Relaxed structures from a DFT study of O on an inner site of N in free-standing monolayer MoSi2N4

They can include metastable forms and reference structures, such as a clean host or a free molecule. Learned potentials proposed many of the starting structures, and made any amorphous part.

A slab (Mo36N143OSi72, charge -2, net moment 1 μB), relaxed in r2SCAN+rVV10:
252
Lattice="17.3378 0 0 -8.6689 15.015 0 0 0 23" pbc="T T F"
N 1.441 0.836 8.032
N 4.333 0.834 8.02
N 7.223 0.834 8.02
N 10.112 0.834 8.02
N 13.002 0.834 8.02
N 15.894 0.835 8.031
N -0.001 3.333 8.032
N 2.889 3.337 8.02
N 5.778 3.337 8.021
N 8.668 3.336 8.02
N 11.557 3.336 8.021
N 14.446 3.337 8.02
N -1.446 5.839 8.02
N 1.443 5.839 8.02
N 4.334 5.839 8.021
N 7.223 5.839 8.02
N 10.112 5.839 8.02
N 13.002 5.839 8.021
N -2.891 8.341 8.02
N -0.001 8.341 8.02
N 2.888 8.341 8.02
N 5.778 8.341 8.02
N 8.668 8.341 8.02
N 11.557 8.341 8.02
N -4.336 10.844 8.02
N -1.446 10.844 8.019
N 1.444 10.844 8.019
N 4.333 10.844 8.019
N 7.223 10.843 8.021
N 10.112 10.844 8.021
N -5.781 13.346 8.02
N -2.891 13.346 8.02
N -0.001 13.346 8.019
N 2.888 13.346 8.02
N 5.778 13.346 8.02
N 8.668 13.345 8.02
Si 2.89 1.669 8.53
Si 5.779 1.668 8.533
Si 8.668 1.668 8.532
Si 11.556 1.668 8.532
Si 14.445 1.669 8.529
Si -1.447 4.171 8.529
Si 1.445 4.171 8.53
Si 4.335 4.171 8.534
Si 7.223 4.171 8.533
Si 10.112 4.171 8.533
Si 13 4.171 8.534
Si -2.892 6.674 8.533
Si -0.001 6.674 8.532
Si 2.889 6.674 8.533
Si 5.779 6.673 8.533
Si 8.668 6.673 8.533
Si 11.557 6.673 8.533
Si -4.336 9.175 8.532
Si -1.446 9.176 8.532
Si 1.444 9.176 8.532
Si 4.333 9.175 8.532
Si 7.223 9.175 8.533
Si 10.112 9.175 8.533
Si -5.78 11.677 8.533
Si -2.891 11.678 8.532
Si -0.001 11.678 8.531
Si 2.888 11.678 8.532
Si 5.778 11.677 8.532
Si 8.668 11.676 8.534
Si -7.225 14.179 8.529
Si -4.335 14.18 8.532
Si -1.446 14.18 8.532
Si 1.443 14.18 8.532
Si 4.332 14.18 8.533
Si 7.223 14.179 8.529
Si -0.001 1.668 8.559
N -0.004 1.666 10.289
N 2.895 1.671 10.258
N 5.78 1.67 10.259
N 8.666 1.667 10.258
N 11.556 1.667 10.259
N 14.442 1.674 10.258
N -1.451 4.172 10.258
N 1.45 4.175 10.258
N 4.334 4.171 10.261
N 7.225 4.17 10.259
N 10.112 4.172 10.26
N 12.998 4.171 10.261
N -2.892 6.676 10.259
N -0.003 6.671 10.259
N 2.891 6.674 10.259
N 5.779 6.675 10.259
N 8.666 6.672 10.259
N 11.557 6.673 10.259
N -4.337 9.175 10.258
N -1.445 9.175 10.259
N 1.443 9.178 10.259
N 4.332 9.175 10.258
N 7.224 9.174 10.259
N 10.112 9.176 10.259
N -5.779 11.675 10.259
N -2.89 11.679 10.259
N -0.002 11.677 10.258
N 2.889 11.677 10.258
N 5.777 11.677 10.259
N 8.666 11.675 10.261
N -7.226 14.175 10.258
N -4.338 14.18 10.259
N -1.444 14.179 10.259
N 1.443 14.181 10.258
N 4.333 14.18 10.259
N 7.226 14.173 10.258
Mo 2.888 0 11.498
Mo 8.668 -0.001 11.499
Mo 11.555 -0.001 11.499
Mo 14.449 0.001 11.498
Mo 1.471 2.518 11.493
Mo 4.339 2.502 11.501
Mo 7.225 2.502 11.5
Mo 10.111 2.502 11.5
Mo 12.996 2.502 11.501
Mo 15.862 2.52 11.495
Mo -0.001 5.004 11.498
Mo 2.891 5.009 11.501
Mo 5.78 5.006 11.5
Mo 8.668 5.006 11.5
Mo 11.555 5.006 11.5
Mo 14.444 5.009 11.502
Mo -1.445 7.509 11.499
Mo 1.443 7.509 11.499
Mo 4.334 7.509 11.5
Mo 7.224 7.507 11.5
Mo 10.112 7.507 11.5
Mo 13.001 7.509 11.5
Mo -2.891 10.01 11.499
Mo -0.001 10.011 11.499
Mo 2.888 10.01 11.499
Mo 5.777 10.008 11.5
Mo 8.668 10.007 11.5
Mo 11.558 10.008 11.5
Mo -4.334 12.512 11.499
Mo -1.445 12.511 11.499
Mo 1.442 12.511 11.499
Mo 4.332 12.511 11.499
Mo 7.219 12.507 11.501
Mo 10.114 12.507 11.502
Mo -2.889 15.013 11.499
Mo 8.668 14.98 11.494
N 2.893 1.669 12.736
N 5.781 1.669 12.74
N 8.666 1.667 12.741
N 11.555 1.667 12.741
N 14.444 1.671 12.738
N -1.448 4.172 12.738
N 1.447 4.174 12.736
N 4.334 4.171 12.741
N 7.225 4.17 12.741
N 10.112 4.172 12.741
N 12.998 4.17 12.741
N -2.892 6.677 12.74
N -0.003 6.671 12.738
N 2.891 6.675 12.74
N 5.779 6.675 12.741
N 8.666 6.672 12.742
N 11.558 6.673 12.741
N -4.337 9.175 12.741
N -1.445 9.175 12.74
N 1.443 9.178 12.74
N 4.331 9.175 12.741
N 7.224 9.174 12.741
N 10.113 9.176 12.741
N -5.778 11.675 12.74
N -2.89 11.679 12.74
N -0.003 11.677 12.741
N 2.889 11.677 12.74
N 5.776 11.677 12.741
N 8.666 11.675 12.741
N -7.225 14.178 12.738
N -4.339 14.18 12.738
N -1.444 14.179 12.74
N 1.443 14.181 12.74
N 4.333 14.18 12.738
N 7.224 14.177 12.738
O -0.006 1.665 12.817
Si -0.002 1.668 14.519
Si 2.898 1.672 14.461
Si 5.781 1.669 14.466
Si 8.667 1.668 14.467
Si 11.554 1.668 14.466
Si 14.438 1.672 14.463
Si -1.454 4.177 14.463
Si 1.452 4.176 14.461
Si 4.338 4.173 14.466
Si 7.224 4.171 14.467
Si 10.111 4.171 14.467
Si 12.997 4.173 14.466
Si -2.893 6.675 14.466
Si -0.001 6.675 14.463
Si 2.89 6.675 14.466
Si 5.779 6.674 14.467
Si 8.667 6.673 14.468
Si 11.556 6.674 14.467
Si -4.336 9.175 14.467
Si -1.446 9.176 14.465
Si 1.443 9.176 14.465
Si 4.333 9.175 14.467
Si 7.223 9.174 14.467
Si 10.113 9.174 14.467
Si -5.779 11.675 14.466
Si -2.89 11.678 14.465
Si -0.001 11.678 14.466
Si 2.887 11.677 14.466
Si 5.777 11.675 14.466
Si 8.667 11.673 14.466
Si -7.224 14.17 14.463
Si -4.334 14.179 14.463
Si -1.445 14.18 14.465
Si 1.443 14.18 14.466
Si 4.331 14.179 14.463
Si 7.222 14.17 14.463
N 1.442 0.835 14.963
N 4.332 0.834 14.977
N 7.223 0.833 14.98
N 10.112 0.833 14.98
N 13.003 0.834 14.978
N 15.893 0.835 14.965
N -0.001 3.334 14.963
N 2.889 3.337 14.979
N 5.778 3.336 14.981
N 8.668 3.336 14.981
N 11.556 3.336 14.981
N 14.446 3.337 14.979
N -1.446 5.838 14.978
N 1.443 5.838 14.977
N 4.333 5.839 14.981
N 7.223 5.839 14.981
N 10.112 5.839 14.981
N 13.002 5.839 14.981
N -2.89 8.342 14.98
N -0.001 8.341 14.978
N 2.888 8.341 14.98
N 5.777 8.342 14.981
N 8.668 8.341 14.981
N 11.557 8.341 14.981
N -4.335 10.844 14.98
N -1.446 10.844 14.98
N 1.443 10.844 14.98
N 4.332 10.844 14.98
N 7.222 10.843 14.981
N 10.113 10.843 14.981
N -5.781 13.347 14.978
N -2.891 13.347 14.978
N -0.001 13.346 14.98
N 2.889 13.346 14.979
N 5.778 13.347 14.978
N 8.668 13.345 14.979

A slab (Mo36N143OSi72, charge -2, net moment 1 μB), relaxed in r2SCAN+rVV10:
252
Lattice="17.3378 0 0 -8.6689 15.015 0 0 0 23" pbc="T T F"
N 1.447 0.833 7.53
N 4.334 0.834 7.542
N 7.223 0.835 7.542
N 10.114 0.835 7.542
N 13.003 0.834 7.542
N 15.89 0.833 7.53
N 0 3.34 7.53
N 2.889 3.337 7.54
N 5.778 3.337 7.543
N 8.669 3.337 7.542
N 11.559 3.337 7.543
N 14.447 3.337 7.54
N -1.445 5.839 7.543
N 1.444 5.839 7.543
N 4.334 5.839 7.543
N 7.224 5.839 7.541
N 10.113 5.839 7.541
N 13.003 5.839 7.543
N -2.89 8.341 7.542
N 0 8.341 7.542
N 2.889 8.341 7.542
N 5.779 8.342 7.542
N 8.669 8.342 7.541
N 11.558 8.341 7.542
N -4.336 10.844 7.542
N -1.446 10.844 7.541
N 1.445 10.844 7.541
N 4.335 10.844 7.542
N 7.224 10.845 7.543
N 10.113 10.845 7.543
N -5.78 13.347 7.543
N -2.891 13.347 7.542
N 0 13.347 7.541
N 2.89 13.347 7.542
N 5.779 13.347 7.542
N 8.669 13.346 7.54
Si -0.001 1.668 8.033
Si 2.888 1.669 8.051
Si 5.778 1.669 8.055
Si 8.668 1.669 8.053
Si 11.559 1.669 8.055
Si 14.449 1.669 8.051
Si -1.445 4.17 8.051
Si 1.444 4.17 8.051
Si 4.333 4.171 8.056
Si 7.223 4.171 8.053
Si 10.114 4.171 8.053
Si 13.004 4.17 8.056
Si -2.89 6.672 8.055
Si -0.001 6.673 8.055
Si 2.889 6.672 8.055
Si 5.779 6.673 8.053
Si 8.668 6.673 8.052
Si 11.558 6.673 8.053
Si -4.335 9.176 8.053
Si -1.445 9.175 8.053
Si 1.444 9.175 8.053
Si 4.334 9.176 8.053
Si 7.224 9.176 8.053
Si 10.113 9.176 8.053
Si -5.78 11.679 8.055
Si -2.891 11.679 8.053
Si -0.001 11.678 8.053
Si 2.89 11.679 8.053
Si 5.779 11.679 8.055
Si 8.668 11.679 8.056
Si -7.225 14.182 8.051
Si -4.336 14.181 8.055
Si -1.446 14.181 8.053
Si 1.445 14.181 8.053
Si 4.335 14.181 8.055
Si 7.224 14.182 8.051
N -0.002 1.668 9.754
N 2.885 1.672 9.779
N 5.775 1.671 9.781
N 8.667 1.668 9.78
N 11.563 1.668 9.781
N 14.453 1.674 9.779
N -1.445 4.163 9.779
N 1.445 4.165 9.779
N 4.329 4.168 9.783
N 7.224 4.17 9.78
N 10.115 4.173 9.78
N 13.005 4.168 9.783
N -2.889 6.671 9.781
N -0.002 6.669 9.781
N 2.889 6.669 9.781
N 5.778 6.674 9.78
N 8.667 6.673 9.78
N 11.56 6.671 9.781
N -4.336 9.175 9.78
N -1.444 9.174 9.78
N 1.444 9.176 9.78
N 4.333 9.175 9.78
N 7.226 9.176 9.78
N 10.112 9.179 9.78
N -5.781 11.681 9.781
N -2.891 11.68 9.78
N -0.002 11.678 9.78
N 2.891 11.678 9.78
N 5.781 11.683 9.781
N 8.667 11.682 9.783
N -7.231 14.185 9.779
N -4.34 14.182 9.781
N -1.445 14.18 9.78
N 1.445 14.183 9.78
N 4.336 14.182 9.781
N 7.231 14.183 9.779
Mo -0.001 0.013 11.012
Mo 2.881 0.005 11.027
Mo 5.776 0.001 11.023
Mo 8.668 0.001 11.023
Mo 11.561 0.001 11.024
Mo 14.455 0.004 11.027
Mo -1.435 2.496 11.012
Mo 1.433 2.496 11.012
Mo 4.326 2.501 11.028
Mo 7.222 2.503 11.023
Mo 10.115 2.503 11.023
Mo 13.011 2.501 11.028
Mo -2.885 4.999 11.028
Mo -0.001 4.996 11.027
Mo 2.884 4.999 11.028
Mo 5.776 5.003 11.025
Mo 8.668 5.005 11.024
Mo 11.561 5.003 11.025
Mo -4.334 7.506 11.023
Mo -1.445 7.504 11.024
Mo 1.444 7.504 11.024
Mo 4.333 7.506 11.023
Mo 7.223 7.508 11.024
Mo 10.113 7.508 11.024
Mo -5.781 10.012 11.023
Mo -2.89 10.01 11.023
Mo 0 10.009 11.024
Mo 2.889 10.01 11.023
Mo 5.78 10.012 11.023
Mo 8.668 10.014 11.025
Mo -7.227 12.52 11.028
Mo -4.337 12.514 11.024
Mo -1.446 12.513 11.023
Mo 1.445 12.513 11.023
Mo 4.336 12.515 11.024
Mo 7.226 12.52 11.028
O -0.002 1.668 12.191
N 2.868 1.666 12.273
N 5.778 1.671 12.264
N 8.667 1.669 12.265
N 11.56 1.669 12.264
N 14.47 1.667 12.274
N -1.431 4.151 12.274
N 1.432 4.154 12.273
N 4.328 4.168 12.269
N 7.224 4.17 12.266
N 10.114 4.172 12.266
N 13.006 4.168 12.27
N -2.891 6.673 12.264
N -0.002 6.67 12.264
N 2.891 6.671 12.264
N 5.778 6.674 12.266
N 8.667 6.673 12.266
N 11.56 6.672 12.266
N -4.337 9.175 12.265
N -1.444 9.174 12.266
N 1.445 9.176 12.266
N 4.333 9.175 12.265
N 7.225 9.176 12.266
N 10.113 9.178 12.266
N -5.78 11.678 12.264
N -2.891 11.68 12.266
N -0.002 11.678 12.266
N 2.891 11.678 12.266
N 5.78 11.68 12.264
N 8.667 11.683 12.27
N -7.234 14.203 12.274
N -4.339 14.182 12.264
N -1.445 14.181 12.266
N 1.445 14.183 12.266
N 4.335 14.182 12.265
N 7.234 14.201 12.274
Si 2.833 1.656 14.022
Si 5.767 1.667 13.996
Si 8.668 1.668 13.996
Si 11.57 1.667 13.997
Si 14.504 1.656 14.022
Si -1.407 4.128 14.021
Si 1.406 4.128 14.021
Si 4.318 4.161 14.003
Si 7.219 4.169 13.997
Si 10.117 4.169 13.997
Si 13.019 4.161 14.004
Si -2.883 6.663 13.997
Si -0.001 6.658 14
Si 2.882 6.663 13.996
Si 5.775 6.671 13.997
Si 8.668 6.673 13.997
Si 11.562 6.671 13.997
Si -4.335 9.176 13.997
Si -1.445 9.172 13.997
Si 1.444 9.172 13.997
Si 4.333 9.176 13.997
Si 7.224 9.181 13.998
Si 10.113 9.181 13.997
Si -5.784 11.689 13.997
Si -2.893 11.681 13.997
Si -0.001 11.678 13.997
Si 2.893 11.681 13.997
Si 5.784 11.69 13.997
Si 8.668 11.697 14.003
Si -7.242 14.236 14.022
Si -4.348 14.188 14
Si -1.449 14.182 13.997
Si 1.448 14.183 13.997
Si 4.347 14.188 14.001
Si 7.241 14.236 14.022
N 4.33 0.839 14.491
N 7.222 0.836 14.5
N 10.115 0.836 14.5
N 13.007 0.839 14.492
N 2.882 3.332 14.508
N 5.776 3.337 14.501
N 8.668 3.337 14.502
N 11.561 3.337 14.502
N 14.454 3.332 14.509
N -1.448 5.832 14.491
N 1.447 5.833 14.49
N 4.333 5.836 14.501
N 7.223 5.839 14.503
N 10.114 5.839 14.503
N 13.004 5.836 14.502
N -2.891 8.339 14.5
N 0 8.337 14.5
N 2.89 8.339 14.5
N 5.779 8.342 14.502
N 8.668 8.342 14.503
N 11.557 8.341 14.502
N -4.337 10.845 14.5
N -1.446 10.843 14.502
N 1.445 10.844 14.502
N 4.337 10.845 14.5
N 7.225 10.847 14.502
N 10.111 10.847 14.501
N -5.787 13.348 14.491
N -2.894 13.349 14.5
N 0 13.348 14.502
N 2.892 13.349 14.5
N 5.785 13.348 14.491
N 8.669 13.355 14.508
N 1.456 0.828 14.594
N 15.881 0.828 14.595
N 0 3.35 14.593
Si 0 1.669 15.47

A slab (Mo36N143OSi72, net moment 1 μB), relaxed in HSE06:
252
Lattice="17.2989 0 0 -8.6494 14.9813 0 0 0 23" pbc="T T F"
N 1.444 0.831 7.727
N 4.325 0.832 7.741
N 7.208 0.833 7.744
N 10.091 0.833 7.744
N 12.973 0.832 7.741
N 15.854 0.831 7.727
N 0 3.332 7.727
N 2.884 3.33 7.738
N 5.766 3.33 7.745
N 8.649 3.33 7.745
N 11.532 3.33 7.745
N 14.414 3.33 7.738
N -1.442 5.827 7.741
N 1.442 5.827 7.741
N 4.325 5.826 7.745
N 7.208 5.826 7.745
N 10.091 5.826 7.745
N 12.974 5.826 7.745
N -2.884 8.323 7.744
N 0 8.323 7.742
N 2.883 8.323 7.744
N 5.767 8.323 7.745
N 8.649 8.323 7.745
N 11.532 8.323 7.745
N -4.325 10.82 7.744
N -1.442 10.82 7.743
N 1.442 10.82 7.743
N 4.325 10.82 7.744
N 7.208 10.82 7.745
N 10.091 10.82 7.745
N -5.766 13.316 7.741
N -2.883 13.317 7.742
N 0 13.317 7.743
N 2.883 13.317 7.742
N 5.766 13.316 7.741
N 8.649 13.315 7.738
Si 0 1.665 8.212
Si 2.883 1.665 8.232
Si 5.766 1.665 8.241
Si 8.649 1.665 8.241
Si 11.532 1.665 8.241
Si 14.415 1.665 8.232
Si -1.442 4.162 8.232
Si 1.442 4.162 8.232
Si 4.325 4.162 8.241
Si 7.208 4.162 8.242
Si 10.091 4.162 8.242
Si 12.974 4.162 8.241
Si -2.884 6.658 8.241
Si 0 6.659 8.239
Si 2.883 6.658 8.241
Si 5.767 6.658 8.242
Si 8.649 6.658 8.242
Si 11.532 6.658 8.242
Si -4.325 9.155 8.241
Si -1.442 9.155 8.24
Si 1.442 9.155 8.24
Si 4.325 9.155 8.241
Si 7.208 9.155 8.242
Si 10.091 9.155 8.242
Si -5.767 11.652 8.241
Si -2.883 11.652 8.24
Si 0 11.652 8.24
Si 2.883 11.652 8.24
Si 5.766 11.652 8.241
Si 8.649 11.652 8.241
Si -7.208 14.149 8.232
Si -4.325 14.149 8.239
Si -1.442 14.149 8.24
Si 1.441 14.149 8.24
Si 4.324 14.149 8.239
Si 7.208 14.149 8.232
N 0 1.665 9.943
N 2.878 1.669 9.968
N 5.763 1.666 9.975
N 8.649 1.665 9.975
N 11.536 1.666 9.975
N 14.42 1.669 9.968
N -1.444 4.155 9.968
N 1.443 4.155 9.968
N 4.322 4.16 9.976
N 7.207 4.162 9.976
N 10.092 4.162 9.976
N 12.977 4.16 9.976
N -2.883 6.655 9.975
N 0 6.656 9.972
N 2.882 6.655 9.975
N 5.766 6.657 9.976
N 8.649 6.658 9.977
N 11.533 6.657 9.976
N -4.325 9.155 9.975
N -1.442 9.155 9.974
N 1.442 9.155 9.974
N 4.325 9.155 9.975
N 7.209 9.156 9.976
N 10.09 9.156 9.976
N -5.769 11.654 9.975
N -2.884 11.652 9.974
N 0 11.652 9.974
N 2.884 11.652 9.974
N 5.769 11.654 9.975
N 8.649 11.655 9.976
N -1.442 14.15 9.974
N 1.442 14.15 9.974
N -7.214 14.151 9.968
N -4.327 14.15 9.972
N 4.327 14.15 9.972
N 7.214 14.151 9.968
Mo 0 0.012 11.185
Mo 2.877 0.004 11.202
Mo 5.764 0.001 11.204
Mo 8.649 0 11.205
Mo 11.535 0.001 11.204
Mo 14.422 0.004 11.202
Mo -1.432 2.491 11.185
Mo 1.431 2.491 11.185
Mo 4.318 2.496 11.208
Mo 7.206 2.497 11.206
Mo 10.092 2.497 11.206
Mo 12.98 2.496 11.208
Mo -2.879 4.989 11.208
Mo 0 4.987 11.202
Mo 2.879 4.989 11.208
Mo 5.764 4.993 11.208
Mo 8.649 4.994 11.208
Mo 11.535 4.993 11.208
Mo -4.324 7.489 11.206
Mo -1.442 7.488 11.204
Mo 1.441 7.488 11.204
Mo 4.324 7.489 11.206
Mo 7.208 7.491 11.208
Mo 10.091 7.491 11.208
Mo -5.767 9.989 11.206
Mo -2.884 9.987 11.205
Mo 0 9.987 11.205
Mo 2.883 9.987 11.205
Mo 5.767 9.989 11.206
Mo 8.649 9.99 11.208
Mo -7.21 12.49 11.208
Mo -4.327 12.486 11.204
Mo -1.442 12.485 11.205
Mo 1.442 12.485 11.205
Mo 4.327 12.486 11.204
Mo 7.21 12.49 11.208
O 0 1.665 12.359
N 2.858 1.662 12.436
N 5.764 1.665 12.434
N 8.649 1.665 12.436
N 11.535 1.665 12.434
N 14.441 1.662 12.436
N -1.427 4.141 12.436
N 1.426 4.141 12.436
N 4.319 4.158 12.439
N 7.207 4.161 12.438
N 10.092 4.161 12.438
N 12.979 4.158 12.439
N -2.882 6.656 12.434
N 0 6.654 12.431
N 2.882 6.656 12.434
N 5.765 6.658 12.438
N 8.649 6.658 12.439
N 11.534 6.658 12.438
N -4.325 9.155 12.436
N -1.442 9.154 12.435
N 1.441 9.154 12.435
N 4.325 9.155 12.436
N 7.208 9.157 12.438
N 10.091 9.157 12.438
N -5.768 11.654 12.434
N -2.885 11.653 12.435
N 0 11.652 12.435
N 2.884 11.653 12.435
N 5.768 11.654 12.434
N 8.649 11.658 12.439
N -1.443 14.15 12.435
N 1.443 14.15 12.435
N -7.218 14.172 12.436
N -4.329 14.151 12.431
N 4.328 14.151 12.431
N 7.218 14.172 12.436
Si 2.857 1.664 14.173
Si 5.76 1.665 14.169
Si 8.649 1.665 14.171
Si 11.538 1.665 14.169
Si 14.441 1.664 14.173
Si -1.428 4.14 14.173
Si 1.428 4.14 14.173
Si 4.319 4.158 14.175
Si 7.206 4.161 14.173
Si 10.092 4.161 14.173
Si 12.98 4.158 14.175
Si -2.88 6.654 14.169
Si 0 6.651 14.168
Si 2.88 6.654 14.169
Si 5.765 6.657 14.173
Si 8.649 6.658 14.173
Si 11.534 6.657 14.173
Si -4.325 9.155 14.171
Si -1.442 9.153 14.17
Si 1.441 9.153 14.17
Si 4.325 9.155 14.171
Si 7.208 9.157 14.173
Si 10.091 9.157 14.173
Si -5.769 11.657 14.169
Si -2.885 11.653 14.17
Si 0 11.652 14.17
Si 2.885 11.653 14.17
Si 5.769 11.657 14.169
Si 8.649 11.659 14.175
Si -7.22 14.172 14.173
Si -4.331 14.153 14.168
Si -1.444 14.15 14.17
Si 1.443 14.15 14.17
Si 4.331 14.153 14.168
Si 7.22 14.172 14.173
N 1.452 0.826 14.736
N 4.317 0.837 14.655
N 7.205 0.834 14.666
N 10.093 0.834 14.666
N 12.982 0.837 14.655
N 15.846 0.826 14.736
N 0 3.342 14.736
N 2.877 3.326 14.672
N 5.764 3.329 14.668
N 8.649 3.329 14.668
N 11.535 3.329 14.668
N 14.422 3.326 14.672
N -1.442 5.817 14.655
N 1.441 5.817 14.655
N 4.323 5.824 14.668
N 7.207 5.826 14.669
N 10.091 5.826 14.669
N 12.976 5.824 14.668
N -2.883 8.32 14.666
N 0 8.319 14.664
N 2.883 8.32 14.666
N 5.766 8.323 14.668
N 8.649 8.324 14.669
N 11.532 8.323 14.668
N -4.327 10.821 14.666
N -1.443 10.819 14.665
N 1.442 10.819 14.665
N 4.327 10.821 14.666
N 7.209 10.822 14.668
N 10.09 10.822 14.668
N -5.774 13.321 14.655
N -2.887 13.319 14.664
N 0 13.318 14.665
N 2.887 13.319 14.664
N 5.774 13.321 14.655
N 8.649 13.324 14.672
Si 0 1.665 15.273
